Relaxed surfaces of AlS (P63/mmc)

Miller indices refer to the conventional cell with roughly a = 3.6 Å, c = 16.4 Å. A slab's termination, or an adsorbate's site, needn't be the most stable one. Unless it was free, the lattice is the bulk crystal's, which may come from another functional.

A (0001) slab (4 Al and 4 S atoms), relaxed in r2SCAN:
8
Lattice="3.5738 0 0 -1.7869 3.095 0 0 0 26.8154" pbc="T T F"
S 1.787 1.032 6.96
Al 0 2.063 8.003
Al 0 2.063 10.596
S 1.787 1.032 11.64
S 0 2.063 15.176
Al 1.787 1.032 16.219
Al 1.787 1.032 18.812
S 0 2.063 19.855
